Relaxed structures from a DFT study of Ge on Ta's site at the top of the slip by 1/2[1-11] on (110) in Ta (Im-3m)

They can include metastable forms and reference structures, such as a clean host or a free molecule. Learned potentials proposed many of the starting structures, and made any amorphous part.

A guest at one site (GeTa107), relaxed in r2SCAN with the slip held:
108
Lattice="7.6326 -5.3971 0 1.9081 10.7941 0 -1.4311 0 21.1746" pbc="T T T"
Ta 5.723 -4.045 1.093
Ta 1.909 -1.352 1.093
Ta 4.771 -1.352 1.102
Ta 7.63 -1.35 1.101
Ta 3.818 1.345 1.095
Ta 6.68 1.348 1.097
Ta 0.955 1.351 1.083
Ta 2.863 4.05 1.097
Ta 5.722 4.049 1.093
Ta 8.584 4.048 1.082
Ta 1.912 6.749 1.101
Ta 4.77 6.747 1.103
Ta 3.818 -2.7 3.432
Ta 0.001 0.001 3.41
Ta 2.857 0.003 3.44
Ta 1.919 2.72 3.414
Ta 4.77 2.698 3.436
Ta 7.619 2.679 3.414
Ta 6.685 5.394 3.435
Ta 2.856 8.102 3.45
Ta 6.688 -2.704 3.452
Ta 5.724 -0.009 3.454
Ta 0.952 5.397 3.451
Ta 3.813 5.405 3.454
Ta 5.736 -4.051 5.747
Ta 1.897 -1.345 5.748
Ta 0.988 1.374 5.698
Ta 8.556 4.025 5.694
Ta 4.77 -1.36 5.776
Ta 7.636 -1.356 5.786
Ta 6.68 1.34 5.775
Ta 3.828 1.351 5.761
Ta 5.713 4.046 5.758
Ta 2.858 4.056 5.773
Ta 1.906 6.752 5.783
Ta 4.769 6.756 5.777
Ge 0.004 -0.009 7.922
Ta 6.717 -2.791 8.132
Ta 3.817 -2.702 8.122
Ta 2.866 -0.009 8.069
Ta 5.723 -0.048 8.138
Ta 1.923 2.698 8.117
Ta 4.768 2.702 8.102
Ta 7.618 2.708 8.113
Ta 0.95 5.402 8.145
Ta 6.678 5.404 8.062
Ta 3.813 5.45 8.134
Ta 2.827 8.18 8.129
Ta 1.384 0.034 10.473
Ta 8.146 5.374 10.474
Ta 5.267 -2.7 10.575
Ta 4.245 -0.002 10.581
Ta 7.129 0.014 10.611
Ta 3.346 2.701 10.599
Ta 6.198 2.688 10.594
Ta 0.492 2.786 10.617
Ta 2.415 5.373 10.609
Ta 5.297 5.4 10.575
Ta 1.418 8.004 10.61
Ta 4.275 8.108 10.575
Ta 3.335 -1.357 12.926
Ta 6.194 -1.355 12.941
Ta -0.487 1.337 12.892
Ta 2.374 1.336 12.917
Ta 5.235 1.35 12.932
Ta 1.433 4.047 12.944
Ta 4.305 4.051 12.93
Ta 7.164 4.059 12.911
Ta 0.474 6.75 12.942
Ta 3.345 6.754 12.939
Ta 6.208 6.752 12.923
Ta 2.399 9.452 12.892
Ta 5.25 -2.706 15.247
Ta 1.429 -0.003 15.239
Ta 4.292 -0.006 15.244
Ta 0.48 2.687 15.239
Ta 3.344 2.694 15.247
Ta 6.198 2.704 15.244
Ta 5.249 5.404 15.239
Ta 8.114 5.4 15.233
Ta 1.428 8.106 15.239
Ta 4.288 8.103 15.247
Ta 7.154 -0.004 15.256
Ta 2.385 5.399 15.255
Ta 6.203 -1.351 17.595
Ta 3.342 -1.349 17.591
Ta -0.472 1.349 17.583
Ta 2.391 1.351 17.588
Ta 5.25 1.35 17.594
Ta 1.428 4.046 17.592
Ta 4.289 4.05 17.591
Ta 7.152 4.047 17.584
Ta 0.474 6.746 17.593
Ta 3.336 6.748 17.594
Ta 6.201 6.746 17.587
Ta 2.384 9.443 17.584
Ta 5.249 -2.7 19.929
Ta 1.431 0.002 19.923
Ta 4.293 -0.003 19.937
Ta 7.156 0 19.931
Ta 0.478 2.698 19.927
Ta 3.34 2.697 19.93
Ta 6.2 2.698 19.925
Ta 2.385 5.399 19.937
Ta 5.247 5.397 19.927
Ta 8.108 5.397 19.92
Ta 1.43 8.097 19.928
Ta 4.293 8.097 19.934

A guest at one site (GeTa107), relaxed in r2SCAN with the slip held:
108
Lattice="7.6326 -5.3971 0 1.9081 10.7941 0 -1.4311 0 21.1746" pbc="T T T"
Ta 5.731 -4.049 1.104
Ta 4.768 -1.35 1.068
Ta 7.635 -1.353 1.102
Ta 1.904 -1.346 1.104
Ta 0.954 1.349 1.099
Ta 6.679 1.348 1.099
Ta 3.809 1.351 1.101
Ta 5.725 4.05 1.1
Ta 8.582 4.039 1.085
Ta 2.869 4.056 1.086
Ta 1.909 6.745 1.098
Ta 4.772 6.748 1.101
Ta 3.821 -2.697 3.443
Ta 6.681 -2.699 3.426
Ta -0.003 -0.013 3.409
Ta 2.864 0 3.425
Ta 5.718 -0.002 3.441
Ta 1.915 2.71 3.407
Ta 4.769 2.695 3.437
Ta 7.636 2.706 3.443
Ta 0.944 5.396 3.439
Ta 3.809 5.391 3.443
Ta 6.679 5.402 3.44
Ta 2.869 8.096 3.44
Ta 3.822 1.342 5.749
Ge 0.953 1.357 5.722
Ta 5.719 -4.042 5.751
Ta 4.77 -1.35 5.754
Ta 7.617 -1.352 5.752
Ta 1.921 -1.344 5.751
Ta 6.678 1.347 5.752
Ta 2.857 4.039 5.758
Ta 5.725 4.047 5.75
Ta 8.591 4.052 5.757
Ta 1.91 6.746 5.753
Ta 4.773 6.747 5.754
Ta 3.82 -2.69 8.088
Ta 6.672 -2.696 8.11
Ta -0.003 -0.02 8.094
Ta 2.868 -0.004 8.109
Ta 5.727 -0.009 8.086
Ta 1.911 2.718 8.097
Ta 4.768 2.684 8.092
Ta 7.641 2.714 8.088
Ta 0.944 5.395 8.094
Ta 3.808 5.381 8.089
Ta 6.674 5.408 8.092
Ta 2.875 8.104 8.093
Ta 5.249 -2.698 10.586
Ta 1.419 -0.011 10.566
Ta 4.294 0.004 10.58
Ta 7.153 0.004 10.579
Ta 0.487 2.706 10.569
Ta 3.345 2.7 10.587
Ta 6.208 2.703 10.571
Ta 2.381 5.389 10.576
Ta 5.241 5.393 10.575
Ta 8.099 5.397 10.585
Ta 1.438 8.1 10.575
Ta 4.297 8.092 10.579
Ta 3.339 -1.349 12.928
Ta 6.203 -1.347 12.929
Ta 2.38 1.343 12.931
Ta -0.473 1.355 12.93
Ta 5.242 1.352 12.922
Ta 1.433 4.044 12.928
Ta 7.155 4.044 12.929
Ta 4.292 4.05 12.932
Ta 0.478 6.745 12.923
Ta 3.339 6.746 12.925
Ta 6.208 6.746 12.923
Ta 2.383 9.447 12.928
Ta 5.247 -2.697 15.245
Ta 1.429 -0.002 15.246
Ta 4.293 0.001 15.245
Ta 7.159 0.002 15.245
Ta 0.478 2.699 15.25
Ta 3.343 2.7 15.248
Ta 5.245 5.396 15.249
Ta 8.107 5.397 15.247
Ta 1.43 8.093 15.248
Ta 4.292 8.096 15.245
Ta 6.202 2.697 15.251
Ta 2.386 5.396 15.25
Ta 6.208 -1.351 17.591
Ta 3.338 -1.349 17.591
Ta -0.481 1.348 17.594
Ta 5.25 1.348 17.595
Ta 2.383 1.351 17.59
Ta 1.437 4.048 17.592
Ta 4.294 4.049 17.591
Ta 7.153 4.046 17.589
Ta 0.478 6.745 17.588
Ta 3.339 6.749 17.593
Ta 6.201 6.747 17.589
Ta 2.379 9.446 17.593
Ta 5.244 -2.696 19.934
Ta 1.433 -0.002 19.933
Ta 4.294 0.001 19.927
Ta 7.153 -0.005 19.934
Ta 0.479 2.696 19.929
Ta 3.342 2.695 19.934
Ta 6.204 2.699 19.932
Ta 2.385 5.395 19.934
Ta 5.247 5.403 19.934
Ta 8.107 5.398 19.928
Ta 1.432 8.099 19.936
Ta 4.29 8.097 19.928

A guest at one site (GeTa107), relaxed in r2SCAN with the slip held:
108
Lattice="7.6326 -5.3971 0 1.9081 10.7941 0 -1.4311 0 21.1746" pbc="T T T"
Ta 5.726 -4.045 1.086
Ta 1.908 -1.352 1.087
Ta 4.763 -1.353 1.098
Ta 7.625 -1.349 1.098
Ta 3.813 1.344 1.097
Ta 0.96 1.359 1.085
Ta 6.681 1.353 1.095
Ta 2.859 4.044 1.096
Ta 8.582 4.039 1.082
Ta 5.729 4.055 1.099
Ta 1.915 6.745 1.097
Ta 4.776 6.75 1.1
Ta 3.816 -2.698 3.426
Ta 6.673 -2.692 3.43
Ge 0 -0.006 3.414
Ta 2.86 -0.001 3.429
Ta 5.718 0 3.431
Ta 1.915 2.709 3.431
Ta 4.772 2.698 3.432
Ta 7.627 2.691 3.432
Ta 0.955 5.397 3.434
Ta 3.822 5.397 3.429
Ta 6.679 5.401 3.431
Ta 2.868 8.088 3.429
Ta 4.773 -1.352 5.735
Ta 7.632 -1.355 5.745
Ta 3.817 1.342 5.745
Ta 6.684 1.354 5.747
Ta 2.859 4.043 5.747
Ta 5.726 4.054 5.745
Ta 4.77 6.75 5.735
Ta 1.911 6.752 5.747
Ta 5.719 -4.044 5.752
Ta 1.91 -1.353 5.755
Ta 0.957 1.345 5.75
Ta 8.579 4.053 5.755
Ta 3.818 -2.701 8.108
Ta 6.687 -2.701 8.09
Ta 0.002 0.004 8.09
Ta 2.86 -0.012 8.087
Ta 5.725 -0.002 8.089
Ta 1.915 2.692 8.101
Ta 4.769 2.696 8.092
Ta 7.624 2.707 8.103
Ta 0.954 5.399 8.09
Ta 3.814 5.397 8.088
Ta 6.682 5.406 8.083
Ta 2.854 8.101 8.093
Ta 5.251 -2.699 10.58
Ta 1.428 -0.001 10.58
Ta 4.293 0.001 10.575
Ta 7.155 -0.001 10.578
Ta 0.478 2.695 10.578
Ta 3.34 2.702 10.58
Ta 6.199 2.697 10.58
Ta 2.385 5.399 10.578
Ta 5.248 5.398 10.573
Ta 8.113 5.396 10.576
Ta 1.431 8.096 10.581
Ta 4.291 8.097 10.581
Ta 3.342 -1.348 12.929
Ta 6.203 -1.349 12.931
Ta -0.476 1.349 12.929
Ta 5.249 1.348 12.931
Ta 2.387 1.35 12.93
Ta 1.431 4.047 12.931
Ta 4.29 4.049 12.929
Ta 7.153 4.049 12.929
Ta 0.475 6.745 12.932
Ta 3.339 6.746 12.929
Ta 6.2 6.746 12.928
Ta 2.385 9.444 12.927
Ta 1.428 0.001 15.247
Ta 7.158 0 15.248
Ta 0.481 2.699 15.249
Ta 3.339 2.698 15.248
Ta 6.199 2.697 15.248
Ta 5.247 5.396 15.247
Ta 4.294 8.096 15.248
Ta 5.251 -2.7 15.25
Ta 4.295 0 15.251
Ta 2.386 5.397 15.252
Ta 8.105 5.397 15.251
Ta 1.428 8.097 15.25
Ta 3.342 -1.35 17.59
Ta 6.201 -1.352 17.598
Ta -0.477 1.347 17.594
Ta 2.385 1.344 17.597
Ta 5.248 1.35 17.597
Ta 1.431 4.046 17.597
Ta 7.152 4.049 17.593
Ta 4.291 4.051 17.596
Ta 3.339 6.749 17.59
Ta 6.201 6.748 17.596
Ta 0.479 6.75 17.598
Ta 2.386 9.444 17.596
Ta 5.253 -2.703 19.94
Ta 1.423 0 19.939
Ta 4.291 -0.001 19.937
Ta 7.154 0.001 19.938
Ta 0.482 2.705 19.927
Ta 3.338 2.699 19.937
Ta 6.196 2.693 19.926
Ta 2.388 5.399 19.939
Ta 5.257 5.395 19.94
Ta 8.11 5.398 19.941
Ta 1.427 8.102 19.941
Ta 4.294 8.093 19.907

A guest at one site (GeTa107), relaxed in r2SCAN with the slip held:
108
Lattice="7.6326 -5.3971 0 1.9081 10.7941 0 -1.4311 0 21.1746" pbc="T T T"
Ta 5.722 -4.042 1.09
Ta 1.916 -1.356 1.087
Ta 4.77 -1.349 1.092
Ta 7.625 -1.343 1.09
Ta 3.819 1.345 1.087
Ta 6.676 1.35 1.09
Ge 0.952 1.35 1.098
Ta 5.725 4.048 1.089
Ta 8.585 4.04 1.089
Ta 2.865 4.056 1.09
Ta 1.907 6.745 1.088
Ta 4.773 6.745 1.09
Ta 3.82 -2.695 3.422
Ta 6.676 -2.697 3.437
Ta -0.006 -0.01 3.44
Ta 2.863 -0.002 3.435
Ta 5.722 -0.002 3.42
Ta 1.913 2.705 3.441
Ta 4.768 2.693 3.422
Ta 7.637 2.704 3.424
Ta 0.947 5.396 3.422
Ta 3.813 5.394 3.424
Ta 6.681 5.403 3.425
Ta 2.87 8.098 3.422
Ta 5.731 -4.051 5.74
Ta 7.634 -1.356 5.739
Ta 1.906 -1.344 5.74
Ta 0.954 1.349 5.737
Ta 6.677 1.348 5.739
Ta 3.811 1.355 5.738
Ta 5.725 4.048 5.742
Ta 1.907 6.745 5.739
Ta 4.773 6.747 5.74
Ta 4.769 -1.348 5.766
Ta 8.585 4.041 5.755
Ta 2.864 4.054 5.755
Ta 3.815 -2.698 8.1
Ta 6.68 -2.701 8.094
Ta 0.005 -0.002 8.095
Ta 2.865 0.003 8.092
Ta 5.721 -0.003 8.099
Ta 1.908 2.703 8.097
Ta 4.77 2.7 8.091
Ta 7.633 2.701 8.093
Ta 0.946 5.396 8.091
Ta 3.814 5.395 8.094
Ta 6.681 5.397 8.091
Ta 2.864 8.095 8.091
Ta 5.247 -2.698 10.58
Ta 1.432 0.001 10.579
Ta 4.293 -0.002 10.583
Ta 7.157 -0.001 10.58
Ta 0.477 2.698 10.581
Ta 3.345 2.698 10.581
Ta 6.202 2.7 10.581
Ta 2.384 5.395 10.581
Ta 5.246 5.399 10.579
Ta 8.109 5.399 10.582
Ta 1.429 8.094 10.582
Ta 4.291 8.097 10.579
Ta 6.206 -1.35 12.933
Ta 3.338 -1.35 12.93
Ta 2.385 1.35 12.932
Ta 5.25 1.348 12.934
Ta -0.478 1.35 12.934
Ta 1.437 4.049 12.931
Ta 4.294 4.048 12.928
Ta 7.153 4.045 12.928
Ta 0.478 6.745 12.928
Ta 3.336 6.748 12.931
Ta 6.2 6.746 12.931
Ta 2.38 9.447 12.931
Ta 4.295 0 15.246
Ta 8.107 5.399 15.25
Ta 4.291 8.095 15.246
Ta 5.244 -2.696 15.255
Ta 1.431 -0.003 15.254
Ta 7.155 -0.003 15.256
Ta 0.478 2.697 15.252
Ta 3.341 2.697 15.254
Ta 6.204 2.699 15.255
Ta 2.385 5.397 15.256
Ta 5.247 5.4 15.253
Ta 1.433 8.098 15.255
Ta 6.204 -1.353 17.604
Ta 3.339 -1.35 17.569
Ta -0.476 1.349 17.603
Ta 5.244 1.349 17.601
Ta 2.378 1.351 17.602
Ta 4.293 4.048 17.6
Ta 7.153 4.044 17.589
Ta 1.434 4.051 17.589
Ta 0.476 6.746 17.599
Ta 3.341 6.748 17.601
Ta 6.209 6.744 17.602
Ta 2.383 9.45 17.602
Ta 5.244 -2.695 19.924
Ta 1.439 -0.005 19.922
Ta 4.289 -0.002 19.939
Ta 7.147 -0.002 19.935
Ta 0.479 2.703 19.923
Ta 3.336 2.692 19.935
Ta 6.204 2.706 19.934
Ta 2.38 5.391 19.934
Ta 5.25 5.404 19.937
Ta 8.109 5.393 19.921
Ta 1.438 8.098 19.934
Ta 4.297 8.096 19.94

A guest at one site (GeTa107), relaxed in r2SCAN with the slip held:
108
Lattice="7.6326 -5.3971 0 1.9081 10.7941 0 -1.4311 0 21.1746" pbc="T T T"
Ta 5.73 -4.044 1.082
Ta 1.904 -1.352 1.095
Ta 4.774 -1.354 1.094
Ta 7.629 -1.352 1.079
Ta 6.676 1.34 1.082
Ta 0.949 1.356 1.094
Ta 3.819 1.352 1.097
Ta 2.855 4.046 1.083
Ta 5.72 4.039 1.082
Ta 8.589 4.055 1.083
Ta 4.778 6.749 1.082
Ta 1.913 6.754 1.081
Ta 3.813 -2.694 3.42
Ta 0.006 0 3.42
Ta 2.862 -0.001 3.42
Ta 5.717 0 3.42
Ta 1.912 2.694 3.42
Ta 4.773 2.704 3.433
Ta 7.632 2.697 3.426
Ta 0.952 5.398 3.421
Ta 3.817 5.398 3.422
Ta 6.679 5.397 3.423
Ta 2.859 8.089 3.43
Ta 6.68 -2.698 3.454
Ta 4.772 -1.352 5.743
Ta 1.908 -1.346 5.746
Ta 3.816 1.347 5.749
Ta 6.679 1.345 5.745
Ta 0.952 1.352 5.743
Ta 2.861 4.044 5.744
Ta 5.723 4.045 5.745
Ta 8.586 4.051 5.745
Ta 1.909 6.75 5.745
Ta 4.773 6.751 5.743
Ta 5.722 -4.052 5.751
Ta 7.635 -1.348 5.75
Ta 3.814 -2.698 8.097
Ta 6.679 -2.699 8.097
Ta 0.001 0.002 8.097
Ta 2.866 0.002 8.098
Ta 5.726 0 8.097
Ta 1.91 2.699 8.098
Ta 4.77 2.697 8.1
Ta 7.633 2.697 8.099
Ta 0.956 5.396 8.095
Ta 3.815 5.397 8.1
Ta 6.676 5.395 8.097
Ta 2.86 8.098 8.098
Ta 5.247 -2.698 10.584
Ta 1.428 -0.002 10.582
Ta 4.292 -0.002 10.584
Ta 7.158 0.002 10.584
Ta 0.48 2.698 10.583
Ta 3.342 2.696 10.582
Ta 6.201 2.7 10.582
Ta 2.387 5.397 10.581
Ta 5.245 5.399 10.586
Ta 8.108 5.397 10.583
Ta 1.432 8.098 10.581
Ta 4.292 8.095 10.582
Ta 3.342 -1.352 12.937
Ta 6.204 -1.345 12.929
Ta 2.385 1.346 12.934
Ta 5.248 1.346 12.935
Ta -0.479 1.352 12.937
Ta 1.429 4.043 12.937
Ta 4.293 4.044 12.935
Ta 7.155 4.052 12.935
Ta 0.478 6.749 12.935
Ta 3.341 6.75 12.937
Ta 6.199 6.745 12.93
Ta 2.385 9.447 12.932
Ta 5.246 -2.699 15.226
Ta 3.342 2.705 15.25
Ta 1.428 8.09 15.247
Ta 1.431 0.001 15.26
Ta 4.287 0 15.261
Ta 7.155 0 15.258
Ta 0.48 2.694 15.26
Ta 6.202 2.7 15.254
Ta 2.385 5.397 15.258
Ta 5.249 5.396 15.259
Ta 8.117 5.397 15.26
Ta 4.289 8.1 15.26
Ta 3.345 -1.356 17.586
Ta 6.196 -1.353 17.598
Ta 5.245 1.342 17.597
Ta -0.481 1.354 17.586
Ta 2.39 1.352 17.585
Ta 1.423 4.046 17.598
Ta 4.288 4.04 17.599
Ta 7.158 4.057 17.598
Ta 3.346 6.748 17.598
Ta 6.205 6.749 17.601
Ta 0.481 6.755 17.598
Ta 2.383 9.442 17.583
Ta 5.247 -2.699 19.927
Ge 1.431 0 19.927
Ta 4.298 -0.006 19.925
Ta 7.153 0 19.925
Ta 0.468 2.707 19.928
Ta 3.34 2.701 19.927
Ta 6.201 2.699 19.927
Ta 2.385 5.397 19.927
Ta 5.25 5.397 19.929
Ta 8.105 5.403 19.929
Ta 1.431 8.093 19.927
Ta 4.302 8.087 19.927
